Relaxed point defects in V2C (Pbcn)

Each is one defect in a periodic cell, named by the atoms that it adds and removes. Nearby atoms may have rearranged, and its site needn't be the most stable one. Unless it was free, the lattice is the bulk crystal's, which may come from another functional.

Ga in place of one V atom (C32GaV63), relaxed in r2SCAN:
96
Lattice="9.0222 -5.7379 0 18.0444 0 0 -9.0222 11.4757 10.0048" pbc="T T T"
Ga 10.022 -5.088 0.359
V 14.637 -5.058 0.38
V 19.14 -5.067 0.382
V 23.643 -5.073 0.377
V 5.679 -2.2 0.386
V 10.182 -2.206 0.377
V 14.684 -2.199 0.377
V 19.236 -2.187 0.397
C 13.532 -3.589 1.246
C 6.765 -0.706 1.246
C 11.276 -0.727 1.249
C 18.054 -3.582 1.251
C 22.567 -3.6 1.252
C 8.973 -3.503 1.275
C 20.356 -0.751 1.276
C 15.779 -0.72 1.257
V 12.363 -2.211 2.12
V 16.896 -2.191 2.121
V 21.419 -2.232 2.138
V 3.413 0.661 2.116
V 7.932 0.681 2.123
V 12.443 0.66 2.122
V 16.944 0.685 2.116
V 7.825 -2.157 2.178
V 19.127 -0.656 2.85
V 5.611 -0.667 2.883
V 10.116 -0.67 2.882
V 14.631 -0.676 2.878
V 1.132 2.193 2.879
V 5.671 2.195 2.878
V 10.198 2.203 2.878
V 14.7 2.196 2.888
C 2.249 0.719 3.744
C 4.512 3.582 3.748
C 9.038 3.594 3.749
C 6.771 0.724 3.754
C 11.28 0.714 3.75
C 15.794 0.716 3.751
C 0 3.595 3.771
C 13.543 3.59 3.759
V 3.35 2.196 4.626
V 7.87 2.203 4.62
V 12.378 2.193 4.623
V 16.882 2.198 4.642
V -1.088 5.079 4.636
V 3.414 5.054 4.613
V 7.934 5.067 4.626
V 12.444 5.073 4.625
V 5.611 0.677 5.383
V 10.126 0.671 5.385
V 14.633 0.667 5.379
V 19.143 0.667 5.381
V 1.169 3.536 5.389
V 5.675 3.54 5.382
V 10.189 3.54 5.381
V 14.704 3.54 5.382
C 13.546 2.156 6.249
C 4.512 2.151 6.252
C 9.032 2.152 6.253
C 18.054 2.152 6.261
C -2.255 5.025 6.256
C 2.263 5.014 6.252
C 6.772 5.015 6.254
C 11.28 5.021 6.254
V 3.352 3.538 7.132
V 7.864 3.535 7.128
V 12.374 3.539 7.12
V 16.892 3.554 7.128
V -1.093 6.419 7.124
V 3.456 6.393 7.085
V 7.933 6.409 7.119
V 12.44 6.409 7.127
V 1.135 5.079 7.897
V 5.612 5.068 7.886
V 10.117 5.066 7.887
V 14.622 5.072 7.88
V -3.349 7.936 7.884
V 1.173 7.937 7.889
V 5.679 7.941 7.882
V 10.185 7.943 7.896
C 2.308 6.47 8.722
C -2.261 6.464 8.752
C 6.775 6.464 8.752
C 11.277 6.458 8.756
C -4.506 9.323 8.758
C 0 9.326 8.758
C 4.51 9.331 8.75
C 9.04 9.345 8.762
V -1.168 7.944 9.637
V 3.353 7.93 9.604
V 7.874 7.947 9.622
V 12.372 7.936 9.631
V -5.583 10.808 9.629
V -1.091 10.817 9.624
V 3.416 10.808 9.626
V 7.861 10.771 9.606

Ga in place of one C atom (C31GaV64), relaxed in r2SCAN:
96
Lattice="9.0222 -5.7379 0 18.0444 0 0 -9.0222 11.4757 10.0048" pbc="T T T"
V 10.374 -2.038 0.116
V 10.195 -5.225 0.278
V 14.629 -5.059 0.379
V 23.645 -5.074 0.378
V 19.154 -5.031 0.36
V 5.671 -2.199 0.391
V 14.701 -2.213 0.377
V 19.204 -2.216 0.38
C 15.757 -0.75 1.242
C 13.529 -3.594 1.25
C 18.044 -3.596 1.251
C 22.56 -3.594 1.251
Ga 9.022 -3.505 1.251
C 6.744 -0.684 1.25
C 11.3 -0.684 1.251
C 20.332 -0.75 1.259
V 12.374 -2.199 2.11
V 16.885 -2.216 2.121
V 21.388 -2.213 2.124
V 3.422 0.664 2.124
V 7.913 0.706 2.141
V 12.438 0.679 2.123
V 16.871 0.513 2.223
V 7.671 -2.038 2.385
V 5.579 -0.653 2.892
V 10.094 -0.671 2.854
V 14.601 -0.691 2.894
V 19.123 -0.662 2.875
V 5.668 2.197 2.88
V 10.182 2.194 2.882
V 14.669 2.185 2.897
V 1.329 2.312 3.13
C 11.267 0.705 3.739
C 4.503 3.576 3.75
C 9.033 3.59 3.746
C 6.747 0.736 3.769
C 15.749 0.709 3.797
C 20.323 0.682 3.769
C -0.003 3.634 3.841
C 13.523 3.577 3.754
V 3.361 2.194 4.633
V 7.862 2.207 4.61
V 12.368 2.182 4.628
V 7.926 5.041 4.646
V 3.398 5.05 4.61
V 12.45 5.056 4.638
V 16.898 2.176 4.652
V -1.098 5.104 4.658
V 5.604 0.667 5.396
V 10.127 0.672 5.37
V 14.61 0.651 5.396
V 19.138 0.66 5.4
V 5.669 3.537 5.383
V 10.195 3.528 5.372
V 14.709 3.527 5.369
V 1.132 3.558 5.46
C 9.029 2.133 6.224
C 2.271 5.022 6.246
C 11.291 5.005 6.244
C 4.511 2.145 6.253
C 18.038 2.133 6.282
C 13.533 2.157 6.253
C 6.751 5.022 6.26
C 15.775 5.005 6.262
V 7.891 3.558 7.046
V 3.353 3.537 7.123
V 12.358 3.527 7.137
V 16.872 3.528 7.134
V -1.094 6.398 7.106
V 3.434 6.389 7.11
V 7.918 6.41 7.136
V 12.44 6.405 7.11
V 10.12 5.104 7.848
V 1.096 5.041 7.86
V 5.625 5.05 7.896
V 14.616 5.056 7.868
V -3.361 7.931 7.873
V 1.146 7.914 7.854
V 5.677 7.92 7.878
V 10.182 7.945 7.896
C 2.295 6.447 8.709
C 15.765 6.42 8.737
C 11.297 6.473 8.737
C 0.003 9.372 8.665
C 6.777 6.443 8.767
C -4.503 9.314 8.757
C 4.522 9.315 8.752
C 9.011 9.328 8.76
V -1.329 8.05 9.377
V 3.376 7.923 9.609
V 7.862 7.932 9.624
V 12.376 7.935 9.626
V -5.579 10.784 9.612
V 3.443 10.823 9.614
V 7.944 10.813 9.631
V -1.072 10.805 9.652
